Relaxed structures: amorphous Sb46Ge10Se44

A learned potential made each cell by melting and quenching, and DFT then relaxed it at 0 K.

A cell of the glass, with its volume free (10 Ge, 46 Sb and 44 Se atoms), relaxed in r2SCAN+rVV10:
100
Lattice="14.5881 0 0 0 14.5881 0 0 0 14.5881" pbc="T T T"
Se 2.471 3.525 0.086
Se 13.167 7.741 0.139
Se 1.782 13.781 0.296
Sb 5.381 5.528 0.386
Ge 10.084 12.731 0.865
Sb 13.836 11.096 1.044
Sb 12.62 13.725 1.014
Sb 0.612 5.091 1.101
Se 9.842 6.219 1.131
Se 8.239 14.265 1.09
Sb 4.354 9.553 1.463
Ge 7.543 6.215 1.819
Se 5.314 11.972 1.785
Se 11.102 2.481 1.9
Sb 5.846 3.128 1.963
Se 1.905 7.075 2.299
Se 9.289 11.252 2.589
Sb 12.217 4.662 2.741
Ge 4.032 6.036 2.665
Se 7.244 8.258 3.008
Se 12.761 9.63 2.969
Se 0.013 3.587 3.14
Se 3.516 3.782 3.239
Sb 1.265 11.336 3.18
Sb 3.433 13.247 3.232
Se 7.569 4.424 3.419
Ge 11.292 11.247 3.858
Se 12.21 13.445 4.074
Sb 3.496 9.299 4.285
Sb 5.505 7.21 4.643
Se 10.735 4.524 4.845
Sb 4.99 11.641 5.067
Se 13.548 6.949 5.393
Sb 14.225 12.176 5.393
Sb 6.587 0.16 5.489
Sb 10.093 8.086 5.491
Se 8.908 13.536 5.469
Se 4.777 3.201 6.096
Sb 2.249 3.771 6.098
Se 11.155 10.41 6.094
Se 7.946 2.252 6.346
Se 7.849 9.281 6.251
Se 2.688 6.364 6.372
Sb 1.303 14.214 6.609
Sb 12.416 4.999 6.784
Se 11.77 1.504 6.965
Ge 9.553 0.63 7.056
Ge 0.565 7.271 7.116
Se 0.524 9.656 7.31
Sb 3.404 12.36 7.35
Ge 5.648 8.688 7.782
Sb 8.35 5.303 7.877
Sb 8.566 11.163 8.005
Ge 4.471 2.001 8.149
Sb 10.692 6.921 8.068
Sb 5.524 14.121 8.182
Sb 12.478 12.558 8.287
Se 2.361 2.906 8.72
Se 14.396 6 8.948
Sb 4.542 5.607 9.129
Sb 12.337 9.774 9.131
Se 6.194 10.725 9.133
Se 8.946 14.523 9.241
Sb 0.42 13.42 9.305
Sb 12.756 1.562 9.404
Se 6.889 6.967 9.354
Se 3.486 8.14 9.464
Se 6.157 3.065 9.578
Sb 1.551 10.715 9.629
Se 11.853 3.916 10.13
Se 9.771 10.001 10.054
Sb 9.254 3.75 10.265
Sb 11.176 13.926 10.491
Sb 0.681 7.221 11.225
Sb 14.04 9.859 11.481
Sb 3.152 1.087 11.55
Se 4 5.333 11.632
Sb 10.93 7.382 11.731
Sb 4.649 8.675 11.799
Se 6.966 0.076 11.955
Sb 5.259 3.038 12.015
Se 9.014 5.645 12.029
Sb 3.718 11.472 11.972
Sb 1.362 3.312 12.272
Sb 7.827 10.869 12.521
Ge 0.579 14.27 12.644
Se 13.964 1.806 12.934
Sb 13.161 5.921 12.874
Se 10.655 1.143 12.99
Se 13.182 12.899 13.038
Se 10.149 11.749 13.264
Se 2.656 7.999 13.399
Ge 8.41 0.899 13.64
Sb 5.728 12.845 13.625
Se 7.55 8.882 14
Se 7.944 3.169 14.183
Sb 10.598 3.538 14.192
Sb 3.902 0.494 14.291
Sb 2.212 10.501 14.253
Sb 10.485 8.463 14.454

A cell of the glass, with its volume free (10 Ge, 46 Sb and 44 Se atoms), relaxed in r2SCAN+rVV10:
100
Lattice="14.4358 0 0 0 14.4358 0 0 0 14.4358" pbc="T T T"
Ge 5.686 0.833 0.034
Sb 5.298 8.177 0.06
Se 12.637 7.518 0.545
Se 7.829 2.54 0.754
Se 11.714 11.133 0.913
Sb 3.592 3.604 0.97
Se 6.776 6.3 1.101
Se 6.464 13.089 1.07
Ge 13.744 5.132 1.307
Sb 10.15 6.582 1.253
Sb 2.22 11.542 1.313
Sb 12.238 0.429 1.529
Sb 3.164 7.654 1.947
Se 8.148 9.925 1.979
Sb 11.294 4.061 2.258
Sb 14.209 2.323 2.544
Sb 1.897 0.334 2.764
Sb 4.951 5.471 2.812
Ge 13.13 8.079 2.836
Sb 4.262 10.23 2.945
Sb 8.933 1.704 3.072
Se 0.036 10.01 3.217
Ge 7.384 13.82 3.187
Se 0.001 6.224 3.425
Se 12.477 13.263 3.663
Sb 8.99 11.621 3.81
Se 11.197 8.764 4.085
Se 2.353 4.133 4.28
Sb 3.778 1.91 4.372
Sb 7.176 3.476 4.516
Se 5.332 13.599 4.499
Sb 8.915 5.754 4.615
Se 11.294 4.861 4.797
Sb 0.239 13.793 4.967
Se 6.988 10.612 5.133
Sb 13.206 1.874 5.24
Sb 12.828 10.49 5.24
Sb 2.459 10.571 5.249
Sb 2.68 7.681 5.273
Se 5.279 7.431 5.794
Sb 0.369 4.184 6.05
Se 8.776 14.27 6.141
Sb 2.885 0.519 6.756
Se 13.939 8.763 6.892
Sb 6.39 12.977 6.858
Sb 8.006 8.962 6.957
Se 4.226 10.917 7.209
Sb 8.136 5.834 7.461
Sb 11.653 7.665 7.48
Sb 7.264 3.047 7.634
Se 4.661 3.881 7.569
Se 10.13 10.296 7.627
Se 12.131 13.421 7.602
Ge 4.574 6.229 7.731
Se 10.362 2.745 7.765
Se 2.308 6.914 7.787
Se 4.991 0.43 8.229
Sb 1.625 2.73 8.21
Se 0.982 12.405 8.219
Se 12.964 5.241 8.33
Sb 9.964 0.217 8.406
Sb 6.393 9.572 9.396
Sb 3.159 11.829 9.547
Se 14.104 1.696 9.582
Se 5.83 6.837 9.689
Se 7.795 12.3 9.749
Sb 13.65 13.559 9.727
Se 11.805 8.205 10
Sb 11.308 3.756 10.072
Sb 9.398 5.943 10.152
Sb 14.053 6.796 10.226
Ge 9.886 10.743 10.207
Sb 2.172 4.659 10.419
Se 2.312 9.461 10.403
Sb 7.289 3.978 10.557
Se 8.254 9.022 11.082
Sb 3.976 2.512 11.217
Se 9.091 2.259 11.479
Se 13.304 10.636 11.772
Ge 7.106 12.703 12.026
Se 6.194 0.469 12.056
Se 1.791 12.908 12.053
Se 10.918 13.341 12.096
Se 13.028 5.554 12.169
Ge 1.218 10.582 12.18
Sb 3.923 6.642 12.319
Sb 0.494 3.476 12.45
Se 5.295 11.191 12.56
Se 2.419 1.505 12.981
Sb 5.346 4.263 13.101
Se 9.409 5.664 13.335
Ge 12.552 12.23 13.409
Ge 9.612 3.266 13.605
Sb 3.814 12.973 13.776
Se 11.818 2.69 13.91
Sb 8.975 13.031 13.915
Sb 1.796 5.459 14.173
Se 1.6 9.45 14.228
Sb 9.529 10.21 14.255
Se 14.036 13.834 14.359

A cell of the glass, with its volume free (10 Ge, 46 Sb and 44 Se atoms), relaxed in r2SCAN+rVV10:
100
Lattice="14.5135 0 0 0 14.5135 0 0 0 14.5135" pbc="T T T"
Se 2.158 1.279 0.034
Se 7.417 0.475 0.158
Sb 1.335 7.047 0.248
Sb 9.223 8.756 0.288
Sb 9.75 4.759 0.638
Se 4.254 12.872 0.578
Se 0.086 13.166 0.715
Sb 1.457 10.979 0.815
Se 11.693 6.499 0.867
Se 13.716 3.388 1.169
Se 4.826 9.104 1.412
Sb 9.704 0.998 1.633
Sb 5.481 5.757 1.773
Sb 11.73 12.383 1.755
Se 13.897 9.521 1.863
Sb 1.019 1.884 2.301
Se 6.549 3.459 2.279
Se 9.185 12.997 2.311
Sb 14.45 5.619 2.466
Se 12.252 0.144 2.844
Se 8.786 9.473 2.778
Sb 2.479 4.277 3.023
Ge 6.491 9.07 3.113
Se 2.071 11.59 3.29
Se 5.941 14.01 3.403
Sb 4.755 1.82 3.477
Se 2.084 7.68 3.535
Sb 9.705 5.74 3.68
Ge 0.807 9.633 3.781
Se 8.956 1.836 3.955
Se 6.214 6.905 4.036
Sb 11.607 3.694 4.373
Ge 10.189 14.166 4.606
Sb 11.557 7.701 4.731
Se 6.243 10.643 4.834
Se 11.287 11.409 4.981
Se 2.249 4.09 5.657
Se 1.643 0.392 5.779
Sb 0.026 2.512 5.775
Sb 13.376 5.714 5.79
Sb 3.397 7.292 5.832
Se 8.369 5.25 5.903
Sb 3.934 10.156 5.949
Sb 13.283 12.852 5.917
Se 14.297 9.648 5.965
Sb 5.965 13.669 5.976
Sb 5.68 2.003 6.206
Se 12.116 0.612 6.53
Sb 9.313 10.946 6.686
Sb 10.119 3.497 6.843
Se 8.497 13.486 6.855
Sb 9.992 7.454 7.166
Se 5.193 5.8 7.54
Sb 1.089 7.975 7.545
Sb 3.082 1.573 7.594
Sb 1.63 12.144 7.779
Sb 11.825 5.449 8.241
Se 14.334 3.005 8.339
Sb 11.4 9.848 8.486
Sb 4.945 10.804 8.497
Sb 13.25 12.114 8.702
Sb 13.337 0.588 9.132
Se 7 1.35 9.075
Se 3.098 13.878 9.075
Sb 7.189 9.241 9.216
Ge 6.397 6.716 9.344
Sb 2.373 9.903 9.43
Se 8.182 5.101 9.535
Sb 3.873 4.462 9.634
Sb 10.743 1.586 9.905
Ge 6.458 3.477 10.047
Se 9.869 13.659 10.206
Se 0.959 5.264 10.683
Ge 7.751 0.031 10.923
Sb 10.128 10.288 11.041
Se 4.841 6.358 11.185
Se 6.21 12.799 11.373
Se 3.296 2.435 11.529
Se 12.867 7.534 11.644
Se 9.365 7.88 11.616
Se 14.446 0.327 11.756
Sb 0.989 7.521 11.835
Sb 6.632 8.897 12.029
Se 14.293 10.99 12.084
Se 4.178 10.219 12.438
Se 6.939 3.419 12.451
Se 10.66 4.496 12.543
Sb 4.062 13.794 12.607
Ge 8.367 1.498 12.776
Sb 11.084 1.904 12.786
Sb 1.232 3.418 12.929
Sb 12.179 9.716 13.017
Ge 13.617 13.088 13.04
Ge 12.933 5.541 13.434
Sb 7.881 11.007 13.551
Se 11.29 13.02 13.629
Sb 4.794 1.906 13.755
Se 2.877 5.024 14.156
Sb 7.565 6.451 14.28
Ge 5.352 10.871 14.39

A cell of the glass, with its volume free (10 Ge, 46 Sb and 44 Se atoms), relaxed in r2SCAN+rVV10:
100
Lattice="14.4729 0 0 0 14.4729 0 0 0 14.4729" pbc="T T T"
Se 9.82 0.485 0.059
Ge 7.353 11.533 0.121
Sb 10.037 11.723 0.096
Sb 7.345 1.181 0.616
Ge 13.725 4.792 0.637
Se 6.03 6.112 0.597
Sb 4.048 13.181 0.731
Se 6.782 9.352 0.95
Se 11.287 4.191 1.102
Se 13.188 9.838 1.494
Ge 4.006 5.43 1.614
Sb 11.532 1.668 1.688
Sb 13.156 12.434 1.781
Sb 8.948 8.172 1.895
Sb 6.595 13.247 2.018
Se 0.517 3.22 2.144
Sb 3.459 10.767 2.186
Sb 1.214 8.327 2.513
Sb 2.423 0.22 2.591
Se 13.607 6.572 2.599
Se 4.584 3.379 2.702
Se 7.833 1.785 3.35
Se 9.764 10.173 3.284
Sb 1.153 12.242 3.285
Sb 6.98 4.221 3.404
Se 3.196 6.763 3.392
Ge 7.256 10.338 3.834
Sb 0.499 4.867 4.116
Se 6.986 7.764 4.127
Se 13.788 0.185 4.262
Se 4.266 11.543 4.672
Sb 4.25 14.123 4.783
Se 12.738 3.729 4.932
Se 10.145 13.743 4.967
Se 9.79 5.472 5.068
Sb 9.896 1.886 5.364
Sb 0.614 1.86 5.675
Se 1.571 8.945 5.824
Se 13.096 11.087 5.76
Se 12.511 7.675 5.856
Ge 8.459 7.27 5.985
Ge 6.516 3.979 6.123
Ge 1.127 11.436 6.145
Se 4.151 3.466 6.334
Se 7.597 10.646 6.428
Sb 12.346 13.46 6.499
Sb 7.434 13.317 6.64
Sb 10.04 9.424 6.678
Se 2.33 14.435 6.699
Sb 11.812 5.358 6.814
Se 7.767 2.077 6.995
Ge 14.379 8.177 7.326
Sb 4.052 6.831 7.601
Se 11.043 1.736 7.911
Se 0.529 5.908 7.946
Sb 6.943 6.038 7.873
Sb 4.047 1.57 8.133
Se 4.363 9.407 8.059
Sb 13.621 2.243 8.197
Se 10.995 12.128 8.446
Se 5.619 12.958 8.581
Se 1.338 11.533 8.854
Sb 9.227 13.904 8.871
Sb 7.207 9.132 9.099
Se 2.21 3.098 9.236
Se 9.824 8.662 9.216
Sb 13.777 10.032 9.261
Sb 9.507 4.676 9.37
Sb 13.956 14.471 9.986
Sb 7.517 11.886 10.051
Se 5.94 2.884 10.212
Se 3.672 6.514 10.194
Se 12.339 7.212 10.409
Ge 4.013 8.894 10.39
Sb 0.169 5.949 10.531
Sb 12.225 3.906 10.647
Sb 8.515 2.382 10.79
Se 3.427 14.354 10.94
Sb 1.498 1.634 11.304
Se 0.613 8.827 11.254
Se 6.136 8.917 11.645
Sb 2.48 10.733 11.62
Sb 11.868 1.232 11.695
Sb 8.856 6.304 11.66
Ge 5.161 1.262 11.833
Sb 12.78 11.639 11.966
Se 10.229 12.212 12.035
Sb 5.759 11.65 12.362
Se 7.015 14.414 12.488
Sb 11.548 5.909 12.623
Sb 5.619 4.697 12.85
Sb 8.363 3.906 13.25
Sb 12.618 9.097 13.491
Se 4.357 2.461 13.695
Se 3.322 9.396 13.816
Sb 14.465 13.099 13.818
Se 9.981 9.14 13.888
Sb 13.557 1.413 14.02
Sb 1.419 7.649 14.185
Se 2.473 5.294 14.262

A cell of the glass, with its volume free (10 Ge, 46 Sb and 44 Se atoms), relaxed in r2SCAN+rVV10:
100
Lattice="14.4387 0 0 0 14.4387 0 0 0 14.4387" pbc="T T T"
Sb 11.847 13.338 0.011
Sb 6.311 4.878 0.107
Sb 2.524 12.078 0.12
Se 9.445 9.696 0.658
Se 3.217 3.363 1.034
Sb 7.066 8.718 1.106
Se 6.223 11.184 1.429
Sb 1.433 7.335 1.477
Se 13.215 10.402 1.573
Se 3.908 8.432 1.812
Sb 8.688 11.967 1.941
Sb 6.577 0.286 2.148
Sb 13.928 2.679 2.107
Sb 13.368 14.28 2.295
Se 7.83 2.589 2.461
Se 11.564 3.722 2.541
Sb 11.183 7.999 2.513
Se 9.295 6.174 2.767
Sb 3.942 13.085 2.94
Se 10.836 14.361 3.338
Se 2.261 0.563 3.388
Ge 10.004 2.159 3.449
Sb 3.324 5.816 3.433
Sb 0.061 8.977 3.436
Se 13.185 6.672 3.614
Se 2.08 11.175 3.74
Sb 7.708 8.034 3.895
Se 6.039 5.852 4.026
Ge 3.547 9.365 3.999
Se 9.209 10.82 4.219
Ge 4.068 1.935 4.376
Sb 14.361 3.83 4.778
Se 5.61 9.923 4.99
Se 12.858 11.966 4.971
Se 2.55 3.903 5.226
Se 2.514 7.554 5.209
Sb 5.445 12.562 5.476
Sb 7.072 2.283 5.726
Sb 8.735 12.99 5.724
Se 9.705 2.661 5.757
Sb 7.064 5.084 6.339
Sb 11.519 13.779 6.303
Sb 14.094 1.475 6.417
Se 4.071 0.736 6.649
Se 11.821 5.183 6.892
Se 11.661 8.838 6.957
Ge 13.022 10.794 7.026
Sb 1.698 12.613 6.955
Se 0.806 10.17 7.444
Se 4.862 4.925 7.743
Sb 13.479 7.065 7.667
Se 8.189 11.31 7.661
Sb 2.079 1.989 8.015
Se 4.194 9.383 7.989
Sb 4.26 12.027 8.07
Se 8.727 0.387 8.264
Sb 12.42 3.072 8.321
Sb 7.374 7.741 8.491
Se 12.225 12.444 8.536
Sb 6.69 2.011 8.57
Se 0.222 4.159 9.186
Se 8.215 4.014 9.363
Sb 1.13 14.073 9.449
Ge 7.716 12.943 9.514
Se 9.653 7.172 9.63
Se 2.194 6.864 9.752
Sb 10.196 9.734 9.765
Sb 6.156 5.549 9.959
Ge 3.22 8.933 10.121
Sb 6.601 9.891 10.295
Sb 12.568 7.02 10.508
Se 1.763 10.697 10.808
Se 3.35 14.3 10.818
Se 12.573 9.575 10.879
Se 12.779 1.172 11.015
Se 9.893 12.985 11.044
Sb 10.153 1.333 11.259
Sb 3.341 3.361 11.581
Ge 0.693 4.076 11.579
Se 4.869 8.61 11.843
Se 10.964 4.182 11.884
Sb 0.626 6.738 11.933
Se 8.557 9.826 11.943
Sb 3.833 11.957 11.917
Sb 13.739 13.369 12.257
Se 6.328 13.96 12.257
Se 6.752 2.819 13.024
Se 7.839 6.311 12.959
Sb 13.043 3.189 13.126
Sb 8.528 12.971 13.282
Ge 1.957 8.593 13.539
Ge 3.259 1.661 13.68
Sb 3.555 5.312 13.726
Sb 0.104 10.571 13.762
Ge 5.668 0.967 14.105
Sb 9.923 0.989 14.093
Sb 11.638 7.381 14.107
Sb 9.83 5.135 14.196
Sb 1.088 0.099 14.291
Se 13.562 5.618 14.421

A cell of the glass, with its volume free (10 Ge, 46 Sb and 44 Se atoms), relaxed in r2SCAN+rVV10:
100
Lattice="14.4886 0 0 0 14.4886 0 0 0 14.4886" pbc="T T T"
Se 6.391 3.04 0.002
Sb 13.223 12.92 0.015
Se 9.375 14.257 0.268
Sb 1.406 11.756 0.468
Se 4.796 10.095 0.554
Se 5.432 13.919 0.585
Sb 0.364 5.649 0.7
Se 11.412 3.808 0.803
Ge 10.702 6.063 1.028
Sb 2.964 2.395 1.124
Se 3.682 5.097 1.121
Sb 11.482 11.291 1.706
Ge 5.69 11.849 1.845
Se 2.393 13.669 1.946
Sb 0.081 0.635 2.148
Se 8.033 11.835 2.166
Sb 6.465 4.298 2.3
Sb 13.055 8.961 2.459
Se 11.595 0.834 2.592
Sb 8.89 9.27 2.712
Se 8.25 2.355 2.84
Sb 3.007 8.263 3.04
Sb 0.96 10.401 2.99
Se 1.323 2.726 3.121
Se 0.914 6.68 3.141
Sb 10.781 3.156 3.323
Se 10.069 6.537 3.303
Se 6.602 8.396 3.519
Se 4.951 2.737 3.756
Se 4.47 11.679 3.912
Sb 14.352 12.669 4.534
Se 6.743 14.225 4.705
Sb 3.588 4.698 4.994
Sb 12.115 7.624 4.987
Sb 13.234 4.908 5.123
Sb 11.508 14.281 5.222
Ge 7.494 2.101 5.266
Sb 8.693 12.232 5.296
Sb 6.082 10.174 5.375
Se 10.878 10.367 5.577
Se 3.158 0.412 5.841
Se 9.906 1.762 5.936
Sb 3.672 8.287 5.884
Sb 5.802 6.331 5.982
Se 14.358 9.007 6.24
Ge 13.023 11.098 6.291
Sb 13.624 1.489 6.45
Sb 1.923 12.717 6.583
Ge 5.296 14.164 6.618
Sb 10.806 4.668 6.736
Sb 0.93 5.645 6.945
Se 8.325 8.323 7.272
Sb 4.049 3.403 7.572
Se 5.048 12.123 7.768
Sb 10.748 7.321 8.05
Se 8.7 12.497 7.961
Sb 10.986 13.696 8.06
Se 6.45 1.057 8.198
Se 1.594 3.599 8.416
Sb 0.337 14.253 8.42
Sb 12.46 3.122 8.566
Sb 5.331 5.762 8.786
Se 13.693 6.411 8.84
Ge 14.238 8.863 8.773
Se 2.217 8.721 8.904
Sb 13.104 11.962 8.915
Se 7.566 4.386 9.015
Sb 10.255 1.561 9.522
Sb 8.046 9.681 9.484
Ge 9.084 6.085 9.826
Sb 6.083 13.588 9.884
Se 10.59 9.932 10.147
Se 1.896 12.017 10.5
Se 3.98 0.49 10.557
Ge 2.36 9.755 11.013
Se 7.717 7.593 11.071
Se 10.518 4.815 11.319
Sb 1.9 5.766 11.391
Sb 12.384 6.622 11.477
Se 4.581 9.232 11.604
Se 11.443 0.911 11.747
Se 3.447 3.712 11.948
Sb 10.448 11.959 11.886
Se 7.303 0.951 11.956
Se 0.67 0.848 12.058
Se 13.072 11.871 12.116
Se 14.082 4.747 12.218
Sb 2.71 13.663 12.395
Se 0.642 9.006 12.557
Se 7.313 11.568 12.599
Ge 4.814 11.325 12.908
Sb 9.517 1.901 13.216
Sb 5.11 5.058 13.419
Ge 7.355 13.716 13.637
Sb 2.28 7.347 13.85
Sb 10.702 9.832 13.828
Sb 0.398 2.256 14.22
Se 8.636 6.236 14.375
Sb 12.712 7.479 14.414
Sb 8.098 8.786 14.463
